Relaxed structures from a DFT study of a single Co adatom on bare θ-TaN(0001), ending in Ta

They can include metastable forms and reference structures, such as a clean host or a free molecule. Learned potentials proposed many of the starting structures, and made any amorphous part.

A clean slab (N36Ta48, net moment 7.9 μB), relaxed in r2SCAN+rVV10 with the first 36 atoms held:
84
Lattice="10.1499 0 0 -5.0749 8.79 0 0 0 24.1" pbc="T T F"
Ta 0 0 2
Ta 5.075 0 2
Ta 2.537 1.465 2
Ta 7.612 1.465 2
Ta 0 2.93 2
Ta 5.075 2.93 2
Ta -2.538 4.395 2
Ta 2.537 4.395 2
Ta 0 5.86 2
Ta 5.075 5.86 2
Ta -2.538 7.325 2
Ta 2.537 7.325 2
N 3.383 0 3.44
N 8.458 0 3.44
N 0.846 1.465 3.44
N 5.921 1.465 3.44
N -1.692 2.93 3.44
N 3.383 2.93 3.44
N 0.846 4.395 3.44
N 5.921 4.395 3.44
N -1.692 5.86 3.44
N 3.383 5.86 3.44
N -4.229 7.325 3.44
N 0.846 7.325 3.44
Ta 0 0 4.88
Ta 5.075 0 4.88
Ta 2.537 1.465 4.88
Ta 7.612 1.465 4.88
Ta 0 2.93 4.88
Ta 5.075 2.93 4.88
Ta -2.538 4.395 4.88
Ta 2.537 4.395 4.88
Ta 0 5.86 4.88
Ta 5.075 5.86 4.88
Ta -2.538 7.325 4.88
Ta 2.537 7.325 4.88
N 3.383 0 6.323
N 8.458 0 6.323
N 0.846 1.465 6.323
N 5.921 1.465 6.323
N -1.692 2.93 6.323
N 3.383 2.93 6.323
N 0.846 4.395 6.323
N 5.921 4.395 6.323
N -1.692 5.86 6.323
N 3.383 5.86 6.323
N -4.229 7.325 6.323
N 0.846 7.325 6.323
Ta 0 0 7.769
Ta 5.075 0 7.769
Ta 2.537 1.465 7.769
Ta 7.612 1.465 7.769
Ta 0 2.93 7.769
Ta 5.075 2.93 7.769
Ta -2.538 4.395 7.769
Ta 2.537 4.395 7.769
Ta 0 5.86 7.769
Ta 5.075 5.86 7.769
Ta -2.538 7.325 7.769
Ta 2.537 7.325 7.769
N 3.383 0 9.179
N 8.458 0 9.179
N 0.846 1.465 9.179
N 5.921 1.465 9.179
N -1.692 2.93 9.179
N 3.383 2.93 9.179
N 0.846 4.395 9.179
N 5.921 4.395 9.179
N -1.692 5.86 9.179
N 3.383 5.86 9.179
N -4.229 7.325 9.179
N 0.846 7.325 9.179
Ta 0 0 10.646
Ta 5.075 0 10.646
Ta 2.537 1.465 10.646
Ta 7.612 1.465 10.646
Ta 0 2.93 10.646
Ta 5.075 2.93 10.646
Ta -2.538 4.395 10.646
Ta 2.537 4.395 10.646
Ta 0 5.86 10.646
Ta 5.075 5.86 10.646
Ta -2.538 7.325 10.646
Ta 2.537 7.325 10.646

A clean slab (N36Ta48), relaxed in rev-vdW-DF2 with the first 36 atoms held:
84
Lattice="10.1499 0 0 -5.0749 8.79 0 0 0 24.1" pbc="T T F"
Ta 0 0 2
Ta 5.075 0 2
Ta 2.537 1.465 2
Ta 7.612 1.465 2
Ta 0 2.93 2
Ta 5.075 2.93 2
Ta -2.538 4.395 2
Ta 2.537 4.395 2
Ta 0 5.86 2
Ta 5.075 5.86 2
Ta -2.538 7.325 2
Ta 2.537 7.325 2
N 3.383 0 3.44
N 8.458 0 3.44
N 0.846 1.465 3.44
N 5.921 1.465 3.44
N -1.692 2.93 3.44
N 3.383 2.93 3.44
N 0.846 4.395 3.44
N 5.921 4.395 3.44
N -1.692 5.86 3.44
N 3.383 5.86 3.44
N -4.229 7.325 3.44
N 0.846 7.325 3.44
Ta 0 0 4.88
Ta 5.075 0 4.88
Ta 2.537 1.465 4.88
Ta 7.612 1.465 4.88
Ta 0 2.93 4.88
Ta 5.075 2.93 4.88
Ta -2.538 4.395 4.88
Ta 2.537 4.395 4.88
Ta 0 5.86 4.88
Ta 5.075 5.86 4.88
Ta -2.538 7.325 4.88
Ta 2.537 7.325 4.88
N 3.383 0 6.33
N 8.458 0 6.33
N 0.846 1.465 6.33
N 5.921 1.465 6.33
N -1.692 2.93 6.33
N 3.383 2.93 6.33
N 0.846 4.395 6.33
N 5.921 4.395 6.33
N -1.692 5.86 6.33
N 3.383 5.86 6.33
N -4.229 7.325 6.33
N 0.846 7.325 6.33
Ta 0 0 7.782
Ta 5.075 0 7.782
Ta 2.537 1.465 7.782
Ta 7.612 1.465 7.782
Ta 0 2.93 7.782
Ta 5.075 2.93 7.782
Ta -2.538 4.395 7.782
Ta 2.537 4.395 7.782
Ta 0 5.86 7.782
Ta 5.075 5.86 7.782
Ta -2.538 7.325 7.782
Ta 2.537 7.325 7.782
N 3.383 0 9.2
N 8.458 0 9.2
N 0.846 1.465 9.2
N 5.921 1.465 9.2
N -1.692 2.93 9.2
N 3.383 2.93 9.2
N 0.846 4.395 9.2
N 5.921 4.395 9.2
N -1.692 5.86 9.2
N 3.383 5.86 9.2
N -4.229 7.325 9.2
N 0.846 7.325 9.2
Ta 0 0 10.668
Ta 5.075 0 10.668
Ta 2.537 1.465 10.668
Ta 7.612 1.465 10.668
Ta 0 2.93 10.668
Ta 5.075 2.93 10.668
Ta -2.538 4.395 10.668
Ta 2.537 4.395 10.668
Ta 0 5.86 10.668
Ta 5.075 5.86 10.668
Ta -2.538 7.325 10.668
Ta 2.537 7.325 10.668

A clean slab (N36Ta48), relaxed in RPBE with the first 36 atoms held:
84
Lattice="10.1499 0 0 -5.0749 8.79 0 0 0 24.1" pbc="T T F"
Ta 0 0 2
Ta 5.075 0 2
Ta 2.537 1.465 2
Ta 7.612 1.465 2
Ta 0 2.93 2
Ta 5.075 2.93 2
Ta -2.538 4.395 2
Ta 2.537 4.395 2
Ta 0 5.86 2
Ta 5.075 5.86 2
Ta -2.538 7.325 2
Ta 2.537 7.325 2
N 3.383 0 3.44
N 8.458 0 3.44
N 0.846 1.465 3.44
N 5.921 1.465 3.44
N -1.692 2.93 3.44
N 3.383 2.93 3.44
N 0.846 4.395 3.44
N 5.921 4.395 3.44
N -1.692 5.86 3.44
N 3.383 5.86 3.44
N -4.229 7.325 3.44
N 0.846 7.325 3.44
Ta 0 0 4.88
Ta 5.075 0 4.88
Ta 2.537 1.465 4.88
Ta 7.612 1.465 4.88
Ta 0 2.93 4.88
Ta 5.075 2.93 4.88
Ta -2.538 4.395 4.88
Ta 2.537 4.395 4.88
Ta 0 5.86 4.88
Ta 5.075 5.86 4.88
Ta -2.538 7.325 4.88
Ta 2.537 7.325 4.88
N 3.383 0 6.345
N 8.458 0 6.345
N 0.846 1.465 6.345
N 5.921 1.465 6.345
N -1.692 2.93 6.345
N 3.383 2.93 6.345
N 0.846 4.395 6.345
N 5.921 4.395 6.345
N -1.692 5.86 6.345
N 3.383 5.86 6.345
N -4.229 7.325 6.345
N 0.846 7.325 6.345
Ta 0 0 7.813
Ta 5.075 0 7.813
Ta 2.537 1.465 7.813
Ta 7.612 1.465 7.813
Ta 0 2.93 7.813
Ta 5.075 2.93 7.813
Ta -2.538 4.395 7.813
Ta 2.537 4.395 7.813
Ta 0 5.86 7.813
Ta 5.075 5.86 7.813
Ta -2.538 7.325 7.813
Ta 2.537 7.325 7.813
N 3.383 0 9.247
N 8.458 0 9.247
N 0.846 1.465 9.247
N 5.921 1.465 9.247
N -1.692 2.93 9.247
N 3.383 2.93 9.247
N 0.846 4.395 9.247
N 5.921 4.395 9.247
N -1.692 5.86 9.247
N 3.383 5.86 9.247
N -4.229 7.325 9.247
N 0.846 7.325 9.247
Ta 0 0 10.729
Ta 5.075 0 10.729
Ta 2.537 1.465 10.729
Ta 7.612 1.465 10.729
Ta 0 2.93 10.729
Ta 5.075 2.93 10.729
Ta -2.538 4.395 10.729
Ta 2.537 4.395 10.729
Ta 0 5.86 10.729
Ta 5.075 5.86 10.729
Ta -2.538 7.325 10.729
Ta 2.537 7.325 10.729
